Relaxed structures from a DFT study of Al(iPr)3 adsorbed on hydroxylated α-Al2O3(0001), with 15.3 bridging OH per nm²

They can include metastable forms and reference structures, such as a clean host or a free molecule. Learned potentials proposed many of the starting structures, and made any amorphous part.

The free adsorbate (AlC9H21), relaxed in r2SCAN+rVV10:
31
AlC9H21
Al 0.1 0.01 0.133
C -2.509 -0.354 1.496
C -1.119 -0.972 1.335
C -0.409 -1.044 2.7
H -3.098 -0.879 2.259
H -2.448 0.694 1.808
H -3.083 -0.38 0.567
H -1.235 -2.002 0.974
H -0.239 -0.046 3.12
H -1.012 -1.59 3.436
H 0.561 -1.547 2.643
C 1.947 -2.289 -0.19
C 1.567 -0.933 -0.789
C 1.116 -1.102 -2.252
H 2.366 -2.195 0.814
H 2.693 -2.807 -0.806
H 1.08 -2.952 -0.118
H 2.459 -0.292 -0.796
H 1.884 -1.606 -2.851
H 0.903 -0.146 -2.739
H 0.212 -1.718 -2.328
C 1.064 2.658 -0.726
C -0.184 1.935 -0.211
C -1.349 2.11 -1.202
H 0.861 3.716 -0.931
H 1.423 2.217 -1.661
H 1.892 2.616 -0.014
H -0.489 2.407 0.733
H -1.125 1.654 -2.172
H -1.55 3.171 -1.396
H -2.278 1.666 -0.837

A slab (Al50C9H42O84), relaxed in r2SCAN+rVV10 with the first 35 atoms held:
185
Lattice="12.5758 0 0 -6.2879 10.891 0 0 0 31" pbc="T T F"
Al 0.001 0 5
Al 8.085 1.556 5
Al 3.594 3.112 5
Al -0.897 4.668 5
Al 7.187 6.224 5
Al 2.696 7.78 5
Al -1.796 9.335 5
O 11.002 0.59 5.137
O 1.299 1.069 5.137
O 3.871 1.453 5.137
O 6.511 2.146 5.137
O 9.383 2.625 5.137
O -0.621 3.009 5.137
O 2.019 3.702 5.137
O 4.892 4.181 5.137
O 7.464 4.565 5.137
O -2.472 5.258 5.137
O 0.401 5.737 5.137
O 2.972 6.121 5.137
O 5.612 6.814 5.137
O -4.091 7.293 5.137
O -1.519 7.677 5.137
O 1.121 8.369 5.137
O 3.994 8.848 5.137
O 6.565 9.233 5.137
O -3.37 9.925 5.137
O -0.498 10.404 5.137
O 2.074 10.789 5.137
Al 5.391 1.038 6.002
Al 0.899 2.594 6.002
Al 8.984 4.149 6.002
Al 4.492 5.705 6.002
Al 0.001 7.261 6.002
Al -4.49 8.817 6.002
Al 3.594 10.373 6.002
Al 2.696 0.519 6.281
Al 10.779 2.075 6.279
Al 6.289 3.632 6.282
Al 1.798 5.188 6.28
Al -2.695 6.742 6.283
Al 5.39 8.297 6.281
Al 0.901 9.854 6.28
O 4.276 0.063 7.287
O 6.786 0.555 7.28
O 9.597 0.932 7.274
O -0.217 1.622 7.275
O 2.299 2.114 7.279
O 5.102 2.484 7.283
O 7.868 3.177 7.278
O 10.381 3.672 7.276
O 0.614 4.045 7.278
O 3.377 4.732 7.278
O 5.891 5.225 7.276
O 8.7 5.603 7.278
O -1.114 6.291 7.28
O 1.399 6.781 7.276
O 4.209 7.154 7.277
O 6.972 7.846 7.28
O -3.092 8.346 7.288
O -0.281 8.716 7.284
O 2.481 9.399 7.277
O 4.993 9.893 7.274
O -4.769 10.269 7.287
Al 12.571 -0.001 8.147
Al 8.087 1.553 8.148
Al 3.591 3.114 8.151
Al -0.9 4.668 8.152
Al 7.187 6.224 8.152
Al 2.699 7.775 8.15
Al -1.789 9.334 8.155
Al 5.389 1.038 8.614
Al 0.89 2.603 8.604
Al 8.98 4.149 8.611
Al 4.491 5.702 8.612
Al 0.002 7.258 8.613
Al -4.49 8.821 8.62
Al 3.591 10.368 8.61
O 1.096 0.968 9.447
O 8.361 0.117 9.457
O 11.183 0.475 9.46
O 3.867 1.648 9.486
O 6.698 2.031 9.46
O 9.199 2.516 9.456
O -0.625 3.235 9.459
O 2.208 3.584 9.462
O 4.706 4.064 9.46
O 7.463 4.79 9.46
O -2.289 5.147 9.464
O 0.217 5.63 9.466
O 2.973 6.336 9.463
O 5.798 6.697 9.462
O 8.303 7.192 9.467
O -1.527 7.901 9.457
O 1.315 8.253 9.455
O 3.813 8.736 9.461
O 6.563 9.458 9.46
O -3.167 9.834 9.509
O -0.695 10.309 9.498
Al 2.642 0.536 10.354
Al 10.777 2.071 10.382
Al 6.296 3.626 10.389
Al 1.803 5.178 10.392
Al -2.695 6.738 10.392
Al 5.395 8.292 10.389
Al 0.917 9.844 10.387
Al 12.551 0.015 10.723
Al 8.067 1.571 10.715
Al 3.586 3.126 10.726
Al -0.92 4.686 10.722
Al 7.163 6.236 10.724
Al 2.682 7.791 10.722
Al -1.791 9.331 10.732
O 5.125 2.644 11.546
O -0.242 8.846 11.523
O -4.742 10.455 11.534
O 6.938 0.436 11.593
O 9.604 1.097 11.563
O -0.426 1.547 11.604
O 2.458 1.98 11.569
H 0.313 2.178 11.622
O 7.673 3.097 11.605
O -2.052 3.557 11.599
H 8.428 3.707 11.641
O 0.621 4.204 11.569
O 3.171 4.639 11.629
O 6.035 5.104 11.602
O 8.708 5.775 11.568
O -1.321 6.209 11.62
O 1.553 6.661 11.608
H -0.566 6.822 11.641
O 4.222 7.318 11.565
O 6.762 7.761 11.61
O -2.937 8.237 11.62
H 7.52 8.367 11.644
O 2.285 9.317 11.615
O 5.135 9.783 11.597
H 3.039 9.93 11.644
H 4.923 0.58 11.726
H 3.925 5.253 11.664
O -2.097 10.828 11.877
H 7.287 0.164 12.446
H -1.691 3.285 12.446
H 9.761 1.339 12.475
H 2.58 1.817 12.506
H 5.261 2.841 12.474
H 0.779 4.462 12.478
H 6.387 4.821 12.45
H 8.871 6.003 12.483
H 1.925 6.395 12.452
H 4.399 7.543 12.477
H -2.574 7.947 12.463
H -0.053 8.959 12.455
H 5.453 9.538 12.47
H -4.54 10.579 12.47
H 6.606 1.93 13.466
H 6.964 9.264 13.6
H 0.616 0.979 13.682
Al -2.238 10.699 13.827
H -1.326 8.207 13.861
H 0.859 9.626 13.874
H 4.147 2.377 14.102
H -4.372 8.379 14.431
C 6.209 1.93 14.481
C -1.219 9.077 14.531
C -4.974 9.289 14.485
C 1.235 0.903 14.582
C 4.72 1.567 14.593
C -4.13 10.566 14.553
H 1.791 1.842 14.672
C 0.292 9.281 14.747
H 6.41 2.925 14.906
H 6.818 1.231 15.06
H 0.778 8.353 15.078
H 0.539 0.865 15.43
H 6.938 9.196 15.355
H 0.462 10.021 15.532
H -3.667 10.535 15.556
H -2.833 8.318 15.836
C -1.786 8.618 15.887
C 4.362 1.654 16.088
H 3.295 1.548 16.29
H -1.22 7.764 16.282
H 4.678 2.616 16.514
H -1.715 9.413 16.636
H 4.88 0.877 16.659

A slab (Al50C9H42O84), relaxed in r2SCAN+rVV10 with the first 35 atoms held:
185
Lattice="12.5758 0 0 -6.2879 10.891 0 0 0 31" pbc="T T F"
Al 0.001 0 5
Al 8.085 1.556 5
Al 3.594 3.112 5
Al -0.897 4.668 5
Al 7.187 6.224 5
Al 2.696 7.78 5
Al -1.796 9.335 5
O 11.002 0.59 5.137
O 1.299 1.069 5.137
O 3.871 1.453 5.137
O 6.511 2.146 5.137
O 9.383 2.625 5.137
O -0.621 3.009 5.137
O 2.019 3.702 5.137
O 4.892 4.181 5.137
O 7.464 4.565 5.137
O -2.472 5.258 5.137
O 0.401 5.737 5.137
O 2.972 6.121 5.137
O 5.612 6.814 5.137
O -4.091 7.293 5.137
O -1.519 7.677 5.137
O 1.121 8.369 5.137
O 3.994 8.848 5.137
O 6.565 9.233 5.137
O -3.37 9.925 5.137
O -0.498 10.404 5.137
O 2.074 10.789 5.137
Al 5.391 1.038 6.002
Al 0.899 2.594 6.002
Al 8.984 4.149 6.002
Al 4.492 5.705 6.002
Al 0.001 7.261 6.002
Al -4.49 8.817 6.002
Al 3.594 10.373 6.002
Al 2.696 0.519 6.281
Al 10.779 2.075 6.279
Al 6.289 3.632 6.281
Al 1.798 5.188 6.279
Al -2.695 6.742 6.283
Al 5.391 8.297 6.281
Al 0.9 9.854 6.281
O 4.276 0.063 7.288
O 6.786 0.554 7.281
O 9.597 0.931 7.276
O -0.218 1.621 7.276
O 2.299 2.114 7.278
O 5.103 2.485 7.282
O 7.868 3.176 7.278
O 10.382 3.672 7.274
O 0.614 4.045 7.276
O 3.376 4.733 7.276
O 5.891 5.226 7.276
O 8.7 5.603 7.276
O -1.114 6.293 7.28
O 1.399 6.782 7.276
O 4.209 7.155 7.278
O 6.973 7.846 7.28
O -3.091 8.347 7.289
O -0.281 8.717 7.285
O 2.48 9.399 7.279
O 4.992 9.892 7.274
O -4.769 10.269 7.287
Al 8.087 1.553 8.15
Al 3.591 3.115 8.148
Al -0.899 4.669 8.149
Al 6.283 10.889 8.148
Al 7.188 6.224 8.151
Al 2.698 7.775 8.152
Al -1.789 9.336 8.158
Al 5.389 1.039 8.614
Al 0.89 2.602 8.604
Al 8.982 4.148 8.61
Al 4.491 5.703 8.611
Al 0.002 7.26 8.613
Al -4.489 8.822 8.619
Al 3.59 10.368 8.612
O 1.096 0.966 9.448
O 8.36 0.116 9.461
O 11.183 0.471 9.463
O 3.865 1.649 9.481
O 6.7 2.03 9.459
O 9.2 2.515 9.457
O -0.625 3.233 9.457
O 2.207 3.585 9.458
O 4.706 4.066 9.454
O 7.465 4.79 9.459
O -2.289 5.146 9.46
O 0.218 5.628 9.461
O 2.973 6.339 9.463
O 5.799 6.697 9.462
O 8.305 7.192 9.467
O -1.524 7.905 9.463
O 1.312 8.255 9.461
O 3.812 8.738 9.465
O 6.563 9.456 9.459
O -3.167 9.835 9.511
O -0.696 10.313 9.504
Al 2.643 0.537 10.358
Al 10.778 2.07 10.383
Al 6.297 3.626 10.383
Al 1.803 5.178 10.391
Al -2.693 6.738 10.391
Al 5.394 8.291 10.389
Al 0.916 9.846 10.394
Al 12.55 0.013 10.725
Al 8.068 1.572 10.72
Al 3.586 3.128 10.719
Al -0.919 4.68 10.715
Al 7.165 6.234 10.723
Al 2.68 7.792 10.725
Al -1.794 9.337 10.74
O 5.131 2.643 11.526
O -0.247 8.861 11.543
O -4.742 10.449 11.536
O 6.943 0.438 11.609
O 9.607 1.095 11.563
O -0.427 1.545 11.604
O 2.45 1.986 11.563
H 0.316 2.171 11.631
O 7.672 3.098 11.607
O -2.051 3.556 11.598
H 8.428 3.707 11.643
O 0.621 4.204 11.567
O 3.172 4.639 11.625
O 6.036 5.104 11.6
O 8.711 5.777 11.569
O -1.314 6.208 11.6
O 1.549 6.661 11.604
H -0.554 6.815 11.613
O 4.222 7.318 11.567
O 6.768 7.762 11.606
O -2.94 8.24 11.622
H 7.529 8.367 11.617
O 2.283 9.316 11.624
O 5.149 9.776 11.614
H 4.912 0.593 11.717
H 3.925 5.253 11.663
H 3.038 9.928 11.655
O -2.111 10.845 11.877
H 7.31 0.148 12.449
H -1.688 3.286 12.444
H 6.385 4.818 12.448
H 9.772 1.333 12.476
H 2.596 1.829 12.498
H 5.279 2.837 12.452
H 0.774 4.467 12.475
H 8.871 6.003 12.485
H 1.91 6.398 12.454
H 4.391 7.555 12.478
H -2.614 7.957 12.481
H -0.075 9.036 12.47
H 5.512 9.51 12.463
H -4.55 10.561 12.475
H 6.517 1.936 13.547
H -1.125 7.554 13.522
H 0.4 0.537 13.669
H 7.32 8.846 13.681
H 4.023 2.525 13.814
Al -2.266 10.807 13.842
H 0.05 9.713 14.222
H 1.46 1.69 14.446
C 1.066 0.672 14.525
C 4.503 1.792 14.485
C 6.011 2.102 14.5
C -1.142 7.957 14.535
C -4.77 9.104 14.626
C -0.949 9.476 14.638
C -4.121 10.49 14.594
H 6.211 3.142 14.798
H -4.045 8.311 14.824
H -2.086 7.653 14.995
H -0.354 7.422 15.083
H 6.524 1.477 15.237
H 0.429 0.645 15.419
H 7.037 9.039 15.408
H -3.668 10.619 15.596
H 2.866 2.056 15.946
C 3.951 2.135 15.881
C -0.84 9.794 16.142
H 4.219 3.162 16.163
H -0.563 10.827 16.344
H -0.091 9.154 16.626
H 4.365 1.483 16.654
H -1.79 9.605 16.653

A slab (Al50C9H42O84), relaxed in r2SCAN+rVV10 with the first 35 atoms held:
185
Lattice="12.5758 0 0 -6.2879 10.891 0 0 0 31" pbc="T T F"
Al 0.001 0 5
Al 8.085 1.556 5
Al 3.594 3.112 5
Al -0.897 4.668 5
Al 7.187 6.224 5
Al 2.696 7.78 5
Al -1.796 9.335 5
O 11.002 0.59 5.137
O 1.299 1.069 5.137
O 3.871 1.453 5.137
O 6.511 2.146 5.137
O 9.383 2.625 5.137
O -0.621 3.009 5.137
O 2.019 3.702 5.137
O 4.892 4.181 5.137
O 7.464 4.565 5.137
O -2.472 5.258 5.137
O 0.401 5.737 5.137
O 2.972 6.121 5.137
O 5.612 6.814 5.137
O -4.091 7.293 5.137
O -1.519 7.677 5.137
O 1.121 8.369 5.137
O 3.994 8.848 5.137
O 6.565 9.233 5.137
O -3.37 9.925 5.137
O -0.498 10.404 5.137
O 2.074 10.789 5.137
Al 5.391 1.038 6.002
Al 0.899 2.594 6.002
Al 8.984 4.149 6.002
Al 4.492 5.705 6.002
Al 0.001 7.261 6.002
Al -4.49 8.817 6.002
Al 3.594 10.373 6.002
Al 2.696 0.52 6.279
Al 10.779 2.075 6.283
Al 6.289 3.63 6.281
Al 1.799 5.187 6.282
Al -2.694 6.742 6.281
Al 5.389 8.298 6.28
Al 0.9 9.855 6.281
O 4.275 0.065 7.276
O 6.79 0.557 7.276
O 9.598 0.935 7.277
O -0.216 1.625 7.28
O 2.297 2.115 7.275
O 5.107 2.487 7.276
O 7.871 3.178 7.28
O 10.382 3.68 7.29
O 0.617 4.049 7.285
O 3.378 4.731 7.279
O 5.891 5.226 7.274
O 8.705 5.601 7.287
O -1.114 6.285 7.287
O 1.396 6.778 7.281
O 4.207 7.155 7.278
O 6.968 7.845 7.275
O -3.091 8.337 7.276
O -0.287 8.707 7.281
O 2.479 9.4 7.279
O 4.992 9.895 7.276
O -4.776 10.268 7.276
Al -0.002 0.002 8.149
Al 7.18 6.222 8.146
Al -1.799 9.337 8.146
Al 8.087 1.556 8.152
Al 3.596 3.108 8.151
Al -0.889 4.668 8.158
Al 2.697 7.777 8.154
Al 5.39 1.035 8.61
Al 0.9 2.592 8.613
Al 8.984 4.153 8.618
Al 4.486 5.701 8.613
Al 0.001 7.262 8.614
Al -4.501 8.826 8.602
Al 3.593 10.37 8.612
O 8.279 7.193 9.445
O 8.364 0.121 9.461
O 11.186 0.478 9.461
O 1.117 0.96 9.46
O 3.871 1.672 9.459
O 6.698 2.028 9.46
O 9.203 2.525 9.469
O -0.627 3.238 9.46
O 2.207 3.587 9.463
O 4.711 4.07 9.461
O 7.462 4.789 9.458
O -2.273 5.167 9.516
O 0.201 5.646 9.504
O 2.969 6.34 9.464
O 5.792 6.696 9.466
O -1.527 7.871 9.477
O 1.313 8.254 9.458
O 3.81 8.739 9.463
O 6.561 9.455 9.46
O -3.182 9.806 9.457
O -0.683 10.287 9.451
Al 2.701 0.511 10.387
Al 10.783 2.071 10.392
Al 6.291 3.622 10.386
Al 1.812 5.178 10.402
Al -2.752 6.763 10.351
Al 5.388 8.294 10.39
Al 0.909 9.849 10.384
Al 12.557 0.013 10.717
Al 8.065 1.566 10.725
Al 3.579 3.123 10.721
Al -0.9 4.671 10.739
Al 7.154 6.236 10.72
Al 2.677 7.794 10.727
Al -1.8 9.351 10.715
O 0.642 4.193 11.549
O 8.726 5.785 11.534
O -0.255 8.859 11.515
O 6.929 0.438 11.594
O 9.609 1.109 11.571
O -0.414 1.54 11.601
O 2.449 1.993 11.604
H 0.341 2.152 11.62
O 5.119 2.648 11.564
O 7.664 3.094 11.607
O -2.027 3.566 11.633
H 8.417 3.708 11.613
O 3.188 4.648 11.613
O 6.051 5.104 11.616
H 3.94 5.262 11.65
O 1.553 6.662 11.615
O 4.219 7.318 11.565
O 6.765 7.762 11.619
O -2.935 8.207 11.566
H 7.504 8.392 11.634
O 2.276 9.317 11.621
O 5.138 9.779 11.601
O -4.766 10.427 11.567
O -2.216 10.866 11.611
H 4.826 0.588 11.654
H -0.467 6.82 11.696
H 3.03 9.929 11.658
O -1.197 6.183 11.882
H -0.071 8.988 12.447
H 5.5 9.511 12.449
H 7.254 0.156 12.452
H 9.77 1.347 12.484
H 2.815 1.728 12.451
H 5.286 2.893 12.474
H -1.651 3.268 12.468
H 0.755 4.409 12.478
H 6.434 4.829 12.454
H 8.849 5.997 12.463
H 1.903 6.382 12.466
H 4.387 7.541 12.48
H -2.771 8.03 12.493
H -4.612 10.695 12.473
H 8.841 4.112 13.532
H -1.698 9.424 13.53
H -0.058 2.727 13.698
H 1.944 4.319 13.796
Al -1.198 6.138 13.859
H 0.504 8.085 13.885
H -3.773 6.715 14.05
C 8.781 4.611 14.498
C -0.385 7.893 14.511
C -1.269 9.154 14.496
C -0.408 3.199 14.62
C 1.482 4.829 14.649
H 1.818 5.87 14.611
C -3.108 5.985 14.553
H -1.485 3.021 14.692
C -0.051 4.688 14.679
H 7.719 4.676 14.777
H -0.713 10.039 14.841
H 9.241 3.942 15.231
H -2.11 9.043 15.187
H 0.059 2.637 15.44
H 1.945 4.381 15.539
H -0.349 5.019 15.691
C 0.16 7.773 15.948
C -3.123 6.422 16.03
H 0.885 6.97 16.075
H -2.803 7.453 16.177
H 0.652 8.706 16.256
H 8.446 6.327 16.457
H -2.466 5.788 16.634
H -0.644 7.596 16.666

A slab (Al50C9H42O84), relaxed in r2SCAN+rVV10 with the first 35 atoms held:
185
Lattice="12.5758 0 0 -6.2879 10.891 0 0 0 31" pbc="T T F"
Al 0.001 0 5
Al 8.085 1.556 5
Al 3.594 3.112 5
Al -0.897 4.668 5
Al 7.187 6.224 5
Al 2.696 7.78 5
Al -1.796 9.335 5
O 11.002 0.59 5.137
O 1.299 1.069 5.137
O 3.871 1.453 5.137
O 6.511 2.146 5.137
O 9.383 2.625 5.137
O -0.621 3.009 5.137
O 2.019 3.702 5.137
O 4.892 4.181 5.137
O 7.464 4.565 5.137
O -2.472 5.258 5.137
O 0.401 5.737 5.137
O 2.972 6.121 5.137
O 5.612 6.814 5.137
O -4.091 7.293 5.137
O -1.519 7.677 5.137
O 1.121 8.369 5.137
O 3.994 8.848 5.137
O 6.565 9.233 5.137
O -3.37 9.925 5.137
O -0.498 10.404 5.137
O 2.074 10.789 5.137
Al 5.391 1.038 6.002
Al 0.899 2.594 6.002
Al 8.984 4.149 6.002
Al 4.492 5.705 6.002
Al 0.001 7.261 6.002
Al -4.49 8.817 6.002
Al 3.594 10.373 6.002
Al 2.696 0.519 6.28
Al 10.78 2.075 6.281
Al 6.289 3.631 6.281
Al 1.797 5.187 6.28
Al -2.694 6.742 6.281
Al 5.391 8.299 6.28
Al 0.899 9.855 6.28
O 4.275 0.066 7.28
O 6.788 0.559 7.277
O 9.598 0.933 7.278
O -0.216 1.621 7.281
O 2.297 2.115 7.277
O 5.106 2.489 7.279
O 7.869 3.177 7.28
O 10.382 3.672 7.279
O 0.615 4.045 7.279
O 3.377 4.733 7.28
O 5.891 5.227 7.277
O 8.7 5.6 7.279
O -1.114 6.288 7.282
O 1.399 6.783 7.279
O 4.208 7.155 7.277
O 6.97 7.845 7.279
O -3.091 8.338 7.278
O -0.284 8.711 7.28
O 2.477 9.4 7.281
O 4.992 9.895 7.277
O -4.775 10.268 7.279
Al 3.595 3.11 8.15
Al 7.189 6.223 8.15
Al 2.697 7.778 8.149
Al 8.086 1.555 8.151
Al -0.897 4.665 8.152
Al -1.796 9.335 8.15
Al -6.287 10.889 8.152
Al 5.388 1.038 8.611
Al 0.896 2.593 8.611
Al 8.981 4.151 8.613
Al 4.491 5.704 8.61
Al -0.004 7.261 8.611
Al -4.494 8.817 8.611
Al 3.59 10.374 8.611
O 8.358 0.123 9.46
O 11.185 0.478 9.467
O 1.112 0.965 9.467
O 3.869 1.674 9.464
O 6.694 2.034 9.467
O 9.196 2.521 9.466
O -0.624 3.233 9.461
O 2.207 3.588 9.463
O 4.706 4.074 9.465
O 7.461 4.788 9.462
O -2.288 5.147 9.474
O 0.215 5.633 9.469
O 2.971 6.344 9.461
O 5.794 6.702 9.466
O 8.297 7.187 9.462
O -1.52 7.897 9.47
O 1.3 8.253 9.475
O 3.808 8.741 9.46
O 6.563 9.457 9.464
O -3.186 9.814 9.466
O -0.684 10.299 9.465
Al 2.695 0.516 10.389
Al 10.78 2.075 10.386
Al 6.29 3.629 10.388
Al 1.801 5.183 10.377
Al -2.699 6.739 10.395
Al 5.391 8.297 10.389
Al 0.9 9.856 10.386
Al 12.553 0.021 10.724
Al 8.062 1.577 10.724
Al 3.574 3.128 10.72
Al -0.916 4.687 10.726
Al 7.161 6.243 10.718
Al 2.677 7.799 10.717
Al -1.82 9.352 10.719
O 6.936 0.444 11.609
H 4.821 0.6 11.649
O 9.604 1.1 11.567
O -0.425 1.543 11.627
O 2.447 2 11.612
H 0.328 2.157 11.649
O 5.113 2.653 11.567
O 7.66 3.098 11.628
O -2.047 3.558 11.606
O 0.634 4.207 11.551
O 3.179 4.654 11.623
O 6.034 5.112 11.606
H 3.941 5.258 11.642
O 8.698 5.772 11.571
O -1.308 6.21 11.643
O 1.569 6.659 11.633
H -0.566 6.839 11.636
O 4.214 7.328 11.57
O 6.764 7.765 11.626
O -2.953 8.223 11.599
H 7.519 8.378 11.645
O -0.282 8.887 11.588
O 2.283 9.332 11.601
O 5.14 9.78 11.61
H 3.034 9.948 11.629
O -4.769 10.436 11.569
O -2.218 10.872 11.63
H 8.411 3.715 11.657
H 2.837 1.719 12.443
H -1.679 3.266 12.443
H 6.421 4.836 12.44
H 2.041 6.323 12.401
H 5.528 9.494 12.44
H 7.315 0.177 12.451
H 9.775 1.341 12.477
H 5.285 2.902 12.475
H 0.832 4.393 12.468
H 8.818 6.072 12.473
H 4.364 7.596 12.477
H -2.605 7.961 12.454
H -0.176 9.252 12.469
H -4.603 10.69 12.476
H 1.443 8.329 13.44
H -0.642 4.158 13.902
H -2.613 6.052 13.935
H 2.144 4.682 14.075
H -1.763 8.491 14.162
H 3.612 8.861 14.426
H 1.844 10.524 14.418
H 3.296 7.121 14.514
H -3.824 7.22 14.535
C 1.498 8.377 14.539
H 0.13 10.107 14.594
C -2.86 6.736 14.751
C 2.963 8.097 14.878
C 1.144 9.824 14.9
C -0.54 4.143 14.991
Al 0.106 7.046 14.969
C -1.745 7.76 14.988
C 1.919 4.674 15.149
H -0.257 3.123 15.276
H -1.533 4.34 15.398
H 2.062 3.639 15.485
C 0.501 5.163 15.474
H 2.685 5.282 15.632
H -3.013 6.12 15.641
H 3.152 8.116 15.956
H 1.21 10.011 15.976
H -3.021 9.024 16.241
C -2.03 8.556 16.272
H -1.302 9.353 16.444
H 0.425 5.189 16.575
H -2.018 7.905 17.152

The free adsorbate (AlC9H21), relaxed in r2SCAN+rVV10:
31
AlC9H21
Al -0.099 -0.004 -0.194
C -2.583 -1.388 -0.883
C -2.058 -0.221 -0.035
C -2.85 1.057 -0.328
H -3.655 -1.551 -0.723
H -2.453 -1.194 -1.953
H -2.072 -2.328 -0.662
H -2.234 -0.485 1.02
H -2.724 1.374 -1.367
H -3.925 0.912 -0.169
H -2.537 1.894 0.301
C 0.62 2.284 1.277
C 0.633 1.83 -0.195
C 2.016 2.059 -0.805
H -0.368 2.196 1.739
H 0.927 3.332 1.375
H 1.319 1.697 1.884
H -0.089 2.46 -0.732
H 2.315 3.112 -0.732
H 2.057 1.783 -1.862
H 2.782 1.474 -0.29
C 2.498 -1.495 -0.228
C 0.98 -1.661 -0.14
C 0.603 -2.471 1.112
H 2.809 -0.981 -1.141
H 3.01 -2.465 -0.205
H 2.885 -0.914 0.615
H 0.656 -2.252 -1.011
H 0.905 -1.953 2.028
H 1.105 -3.445 1.123
H -0.472 -2.657 1.184
